Relaxed structures: Fd-3m Mg2GeO4(110) on F-43m GaAs(110)

1 cell of Mg2GeO4(110) on 2 of GaAs(110), with [1-10] along [001]; the film is strained by −2.8% and −2.8% in the plane and +1.9% along its normal. The learned potential PET-MAD placed the film on the substrate, for up to three pairs of terminations. DFT then relaxed up to 6 Å on each side of the interface, with the rest of the substrate held and the rest of the film rigid, and the same atoms of each slab alone.

The interface (24 As, 24 Ga, 14 Ge, 28 Mg and 56 O atoms), relaxed in r2SCAN+rVV10:
146
Lattice="0 5.6497 0 -7.9899 0 0 0 0 57.6" pbc="T T F"
As -4.003 1.229 6.687
As -0.008 1.229 6.687
Ga -6 2.421 7.356
Ga -2.005 2.421 7.356
Ga -3.996 0.015 8.841
Ga -0.001 0.015 8.841
As -5.995 4.246 8.941
As -2 4.246 8.941
As -3.996 1.387 10.906
As -0.001 1.387 10.906
Ga -5.992 2.811 10.938
Ga -1.998 2.811 10.938
Ga -3.995 0 12.92
Ga 0 0 12.92
As -5.992 4.237 12.92
As -1.998 4.237 12.92
As -3.995 1.412 14.917
As 0 1.412 14.917
Ga -5.992 2.825 14.917
Ga -1.998 2.825 14.917
Ga -3.995 0 16.915
Ga 0 0 16.915
As -5.992 4.237 16.915
As -1.998 4.237 16.915
As -3.995 1.412 18.912
As 0 1.412 18.912
Ga -5.992 2.825 18.912
Ga -1.998 2.825 18.912
Ga -3.995 0 20.91
Ga 0 0 20.91
As -5.992 4.237 20.91
As -1.998 4.237 20.91
As -3.995 1.412 22.907
As 0 1.412 22.907
Ga -5.992 2.825 22.907
Ga -1.998 2.825 22.907
As -2.007 4.244 24.89
Ga -7.982 5.623 24.871
Ga -4.004 5.647 24.893
As -5.985 4.211 24.956
As -0.002 1.449 26.801
As -3.933 1.377 26.891
Ga -1.996 2.882 26.919
Ga -5.929 2.758 26.974
Ga -0.461 5.641 28.653
Ga -3.953 5.534 28.833
As -6.046 4.272 28.976
As -2.07 3.984 29.073
O -4.614 1.095 30.183
O -0.522 1.089 30.156
Mg -6.547 1.209 30.287
Mg -0.91 2.51 31.563
Ge -5.85 3.999 31.572
Ge -3.756 1.157 31.748
O -6.873 2.571 31.653
O -2.833 2.594 31.678
O -6.841 5.443 31.692
O -2.801 5.376 31.667
Mg -0.865 5.454 31.711
O -4.855 1.17 33.14
O -0.865 1.186 33.148
O -4.874 3.989 33.057
Mg -2.848 3.981 33.056
O -0.814 3.975 33.078
Mg -6.863 1.188 33.161
Ge -1.846 1.172 34.618
O -6.846 2.566 34.614
Mg -4.844 2.585 34.596
O -2.847 2.616 34.6
Ge -7.872 3.993 34.592
O -6.856 5.427 34.608
Mg -4.85 5.401 34.589
O -2.843 5.372 34.588
Mg -6.844 1.169 36.081
O -4.828 1.167 36.071
O -0.87 1.172 36.092
O -4.866 3.998 36.07
Mg -2.85 3.994 36.081
O -0.834 3.991 36.092
Ge -3.871 1.176 37.564
O -6.84 2.551 37.563
O -2.854 2.613 37.563
Mg -0.852 2.583 37.563
Ge -5.822 3.988 37.563
O -6.827 5.425 37.563
O -2.867 5.388 37.563
Mg -0.852 5.407 37.563
Mg -6.845 1.169 39.044
O -0.871 1.173 39.034
Mg -2.849 3.994 39.045
O -0.833 3.991 39.035
O -4.829 1.166 39.055
O -4.865 3.997 39.055
Ge -1.827 1.163 40.526
O -6.862 2.564 40.526
Mg -4.847 2.582 40.526
O -2.832 2.6 40.526
Ge -7.866 4.001 40.527
O -6.849 5.438 40.526
Mg -4.847 5.408 40.526
O -2.845 5.376 40.526
Mg -6.844 1.169 42.008
O -4.828 1.167 41.998
O -0.87 1.172 42.018
O -4.866 3.998 41.997
Mg -2.85 3.994 42.008
O -0.834 3.991 42.018
Ge -3.871 1.176 43.49
O -6.84 2.551 43.489
O -2.854 2.613 43.489
Mg -0.852 2.583 43.489
Ge -5.822 3.988 43.489
O -6.827 5.425 43.489
O -2.867 5.388 43.489
Mg -0.852 5.407 43.489
Mg -6.845 1.169 44.971
O -4.829 1.166 44.981
O -0.871 1.173 44.96
O -4.865 3.997 44.981
Mg -2.849 3.994 44.971
O -0.833 3.991 44.961
Mg -4.816 2.547 46.434
O -2.821 2.62 46.446
Mg -4.816 5.442 46.436
O -2.82 5.368 46.446
Ge -1.834 1.17 46.456
O -6.851 2.576 46.478
Ge -7.902 3.994 46.466
O -6.853 5.412 46.479
O -4.825 3.994 47.818
Mg -6.863 1.17 47.944
O -4.876 1.169 47.941
O -0.85 1.171 47.913
Mg -2.826 3.995 48.017
O -0.783 3.996 48.026
Ge -5.955 3.996 49.077
O -2.895 2.611 49.396
O -2.898 5.377 49.397
Ge -3.867 1.171 49.505
Mg -0.975 2.478 49.485
O -6.838 2.609 49.492
O -6.836 5.382 49.496
Mg -0.977 5.515 49.484
O -0.569 1.169 50.83
Mg -6.683 1.172 50.91
O -4.823 1.172 50.927

The strained slab of Fd-3m Mg2GeO4(110) alone (14 Ge, 28 Mg and 56 O atoms), relaxed in r2SCAN+rVV10:
98
Lattice="0 5.6497 0 -7.9899 0 0 0 0 34.56" pbc="T T F"
Mg -6.685 1.163 6.851
O -4.819 1.162 6.873
O -0.573 1.162 6.969
Ge -3.866 1.162 8.296
Mg -0.978 2.465 8.312
O -6.836 2.597 8.305
O -6.836 5.379 8.305
Mg -0.978 5.511 8.313
O -2.892 2.601 8.408
O -2.891 5.373 8.408
Ge -5.984 3.988 8.755
Mg -6.859 1.163 9.845
Mg -2.826 3.987 9.783
O -0.778 3.987 9.777
O -4.872 1.162 9.863
O -0.849 1.163 9.889
O -4.827 3.987 9.988
Ge -1.831 1.162 11.35
O -6.85 2.566 11.322
Ge -7.898 3.987 11.341
O -6.851 5.409 11.321
Mg -4.814 2.539 11.37
O -2.818 2.613 11.356
Mg -4.813 5.435 11.369
O -2.817 5.36 11.355
Mg -6.841 1.162 12.836
O -4.826 1.159 12.826
O -0.868 1.165 12.846
O -4.864 3.99 12.825
Mg -2.848 3.987 12.835
O -0.832 3.984 12.846
Ge -3.869 1.169 14.318
O -6.838 2.544 14.317
O -2.852 2.606 14.317
Mg -0.85 2.575 14.317
Ge -5.82 3.981 14.317
O -6.825 5.418 14.317
O -2.865 5.381 14.317
Mg -0.85 5.4 14.317
Mg -6.843 1.162 15.799
O -4.827 1.159 15.809
O -0.869 1.166 15.788
O -4.863 3.99 15.809
Mg -2.846 3.987 15.799
O -0.831 3.984 15.789
Ge -1.825 1.156 17.28
O -6.86 2.556 17.28
Mg -4.845 2.575 17.28
O -2.83 2.593 17.28
Ge -7.864 3.994 17.281
O -6.847 5.431 17.28
Mg -4.845 5.4 17.28
O -2.843 5.369 17.281
Mg -6.841 1.162 18.762
O -4.826 1.159 18.752
O -0.868 1.165 18.773
O -4.864 3.99 18.751
Mg -2.848 3.987 18.762
O -0.832 3.984 18.772
Ge -3.869 1.169 20.245
O -6.838 2.544 20.244
O -2.852 2.606 20.244
Mg -0.85 2.575 20.244
Ge -5.82 3.981 20.244
O -6.825 5.418 20.244
O -2.865 5.381 20.244
Mg -0.85 5.4 20.244
Mg -6.843 1.162 21.725
O -4.827 1.159 21.736
O -0.869 1.166 21.715
O -4.863 3.99 21.736
Mg -2.846 3.987 21.725
O -0.831 3.984 21.715
Ge -1.832 1.163 23.21
Mg -4.814 2.54 23.188
O -6.849 2.569 23.233
O -2.819 2.613 23.2
Ge -7.9 3.986 23.22
O -6.85 5.405 23.234
Mg -4.814 5.434 23.19
O -2.817 5.361 23.2
O -4.823 3.987 24.573
Mg -6.861 1.162 24.698
O -4.874 1.162 24.696
O -0.848 1.164 24.667
Mg -2.824 3.987 24.771
O -0.78 3.988 24.781
Ge -5.953 3.988 25.832
O -2.893 2.604 26.15
Mg -0.973 2.471 26.24
O -6.836 2.602 26.246
O -2.895 5.37 26.151
Mg -0.974 5.508 26.239
Ge -3.865 1.163 26.259
O -6.834 5.375 26.25
O -0.566 1.162 27.585
Mg -6.681 1.164 27.665
O -4.821 1.165 27.681

The interface (24 As, 24 Ga, 14 Ge, 28 Mg and 56 O atoms), relaxed in r2SCAN+rVV10:
146
Lattice="0 5.6497 0 -7.9899 0 0 0 0 60.48" pbc="T T F"
As -4.003 1.229 7.572
As -0.008 1.229 7.572
Ga -6 2.421 8.241
Ga -2.005 2.421 8.241
Ga -3.996 0.015 9.725
Ga -0.001 0.015 9.725
As -5.995 4.246 9.825
As -2 4.246 9.825
As -3.996 1.387 11.791
As -0.001 1.387 11.791
Ga -5.992 2.811 11.823
Ga -1.998 2.811 11.823
Ga -3.995 0 13.804
Ga 0 0 13.804
As -5.992 4.237 13.804
As -1.998 4.237 13.804
As -3.995 1.412 15.802
As 0 1.412 15.802
Ga -5.992 2.825 15.802
Ga -1.998 2.825 15.802
Ga -3.995 0 17.799
Ga 0 0 17.799
As -5.992 4.237 17.799
As -1.998 4.237 17.799
As -3.995 1.412 19.797
As 0 1.412 19.797
Ga -5.992 2.825 19.797
Ga -1.998 2.825 19.797
Ga -3.995 0 21.794
Ga 0 0 21.794
As -5.992 4.237 21.794
As -1.998 4.237 21.794
As -3.995 1.412 23.792
As 0 1.412 23.792
Ga -5.992 2.825 23.792
Ga -1.998 2.825 23.792
Ga -3.976 0.021 25.826
As -5.973 4.237 25.776
As -2.008 4.218 25.8
Ga -0.01 5.621 25.761
As -0.007 1.456 27.725
Ga -5.934 2.786 27.743
As -3.956 1.367 27.898
Ga -2.021 2.879 27.865
Ga -0.098 5.292 29.277
As -6.039 4.14 29.749
Ga -3.953 5.471 29.885
As -1.952 4.043 30.034
O -4.34 0.818 31.5
Mg -5.255 2.626 31.677
O -3.941 3.912 32.269
Ge -4.874 0.065 33.046
O -6.028 1.619 33.202
O -6.124 4.468 33.199
O -1.825 1.871 33.254
Ge -2.78 3.321 33.408
O -1.707 4.682 33.367
Mg -7.923 1.752 33.532
Mg -7.895 4.59 33.697
O -3.983 0.264 34.612
Mg -1.999 0.43 34.688
Mg -5.82 3.077 34.707
O -7.921 0.392 34.924
O -7.864 3.122 34.925
O -3.838 3.123 34.857
Ge -6.877 0.33 36.342
Mg -3.907 1.727 36.287
O -1.921 1.705 36.294
O -5.876 1.765 36.293
Ge -0.927 3.154 36.35
O -5.9 4.526 36.267
Mg -3.906 4.559 36.263
O -1.907 4.609 36.279
O -7.876 0.32 37.794
O -3.918 0.327 37.773
Mg -1.902 0.323 37.784
Mg -5.895 3.148 37.784
O -3.88 3.145 37.774
O -7.912 3.151 37.794
Ge -4.874 0.317 39.265
Mg -7.894 1.736 39.265
O -1.919 1.718 39.265
O -5.879 1.754 39.265
Ge -2.923 3.155 39.266
O -5.892 4.53 39.265
Mg -7.894 4.562 39.265
O -1.906 4.592 39.265
O -7.875 0.32 40.737
Mg -1.9 0.323 40.747
Mg -5.897 3.148 40.747
O -7.913 3.152 40.736
O -3.917 0.326 40.757
O -3.881 3.145 40.757
Ge -6.918 0.33 42.229
Mg -3.899 1.737 42.228
O -1.897 1.705 42.229
O -5.901 1.767 42.228
Ge -0.879 3.142 42.229
O -5.914 4.542 42.228
Mg -3.899 4.561 42.229
O -1.884 4.579 42.229
O -7.876 0.32 43.72
O -3.918 0.327 43.699
Mg -1.902 0.323 43.71
Mg -5.895 3.148 43.71
O -3.88 3.145 43.7
O -7.912 3.151 43.721
Ge -4.874 0.317 45.192
Mg -7.894 1.736 45.192
O -1.919 1.718 45.192
O -5.879 1.754 45.192
Ge -2.923 3.155 45.193
O -5.892 4.53 45.192
Mg -7.894 4.562 45.192
O -1.906 4.592 45.192
O -7.875 0.32 46.663
O -3.917 0.326 46.684
Mg -1.9 0.323 46.674
Mg -5.897 3.148 46.673
O -3.881 3.145 46.684
O -7.913 3.152 46.663
Ge -6.867 0.318 48.102
Ge -0.937 3.136 48.1
O -5.862 4.538 48.144
Mg -3.91 1.74 48.215
O -1.919 1.688 48.173
O -5.898 1.775 48.193
Mg -3.898 4.572 48.177
O -1.92 4.592 48.168
O -7.929 0.264 49.494
O -7.85 3.15 49.497
O -3.835 3.181 49.635
Mg -5.822 3.251 49.733
Mg -2.012 0.237 49.795
O -3.992 0.421 49.863
Mg -7.816 1.684 50.731
Mg -7.953 4.533 50.842
O -1.626 1.638 51.101
Ge -2.75 2.959 51.074
O -1.816 4.422 51.198
O -6.11 4.673 51.191
O -6.085 1.901 51.39
Ge -4.827 0.591 51.493
O -3.836 2.346 52.276
Mg -5.173 3.663 52.575
O -4.369 5.378 52.905

The strained slab of Fd-3m Mg2GeO4(110) alone (14 Ge, 28 Mg and 56 O atoms), relaxed in r2SCAN+rVV10:
98
Lattice="0 5.6497 0 -7.9899 0 0 0 0 34.56" pbc="T T F"
O -4.346 5.35 6.605
Mg -5.169 3.635 6.937
O -3.818 2.323 7.22
Ge -4.805 0.575 8.01
O -6.071 1.885 8.103
O -1.812 4.413 8.3
O -6.101 4.66 8.317
O -1.615 1.624 8.402
Ge -2.742 2.947 8.426
Mg -7.947 4.508 8.655
Mg -7.801 1.66 8.764
O -3.979 0.402 9.643
Mg -1.999 0.226 9.713
Mg -5.815 3.234 9.773
O -3.828 3.162 9.864
O -7.916 0.242 10.007
O -7.843 3.127 10.004
Mg -3.9 1.723 11.292
O -1.91 1.669 11.33
O -5.888 1.759 11.307
Mg -3.888 4.556 11.323
O -1.911 4.574 11.335
Ge -6.856 0.299 11.405
Ge -0.926 3.118 11.407
O -5.852 4.518 11.36
O -7.866 0.302 12.844
O -3.908 0.309 12.823
Mg -1.892 0.305 12.834
O -7.902 3.133 12.845
Mg -5.885 3.13 12.834
O -3.87 3.127 12.824
Ge -4.864 0.299 14.316
Mg -7.884 1.718 14.316
O -5.869 1.736 14.316
O -1.909 1.7 14.316
Ge -2.913 3.137 14.317
Mg -7.884 4.544 14.316
O -5.882 4.512 14.316
O -1.896 4.574 14.316
O -7.865 0.303 15.787
O -3.907 0.308 15.808
Mg -1.89 0.306 15.798
O -7.902 3.134 15.787
Mg -5.887 3.13 15.797
O -3.871 3.127 15.808
Ge -6.908 0.312 17.28
O -5.891 1.749 17.279
Mg -3.889 1.719 17.279
O -1.887 1.688 17.279
Ge -0.869 3.124 17.279
O -5.904 4.525 17.279
Mg -3.889 4.543 17.279
O -1.874 4.561 17.279
O -3.908 0.309 18.75
O -7.866 0.302 18.771
Mg -1.892 0.305 18.76
O -7.902 3.133 18.771
Mg -5.885 3.13 18.761
O -3.87 3.127 18.751
Ge -4.864 0.299 20.242
Mg -7.884 1.718 20.242
O -5.869 1.736 20.242
O -1.909 1.7 20.242
Ge -2.913 3.137 20.243
Mg -7.884 4.544 20.242
O -5.882 4.512 20.242
O -1.896 4.574 20.242
O -7.865 0.303 21.714
O -3.907 0.308 21.734
Mg -1.89 0.306 21.724
O -7.902 3.134 21.713
Mg -5.887 3.13 21.724
O -3.871 3.127 21.734
Ge -6.857 0.3 23.152
O -1.909 1.67 23.223
O -5.888 1.758 23.244
Ge -0.927 3.119 23.15
O -5.852 4.521 23.194
Mg -3.887 4.554 23.228
O -1.91 4.575 23.218
Mg -3.9 1.722 23.265
O -7.919 0.247 24.544
O -7.84 3.132 24.547
O -3.825 3.163 24.685
Mg -2.001 0.22 24.845
Mg -5.812 3.233 24.784
O -3.982 0.404 24.914
Mg -7.806 1.667 25.781
Mg -7.943 4.515 25.892
Ge -2.74 2.941 26.124
O -1.616 1.62 26.151
O -1.806 4.404 26.249
O -6.1 4.656 26.241
O -6.075 1.883 26.44
Ge -4.817 0.573 26.544
O -3.825 2.328 27.326
Mg -5.163 3.646 27.625
O -4.359 5.36 27.956
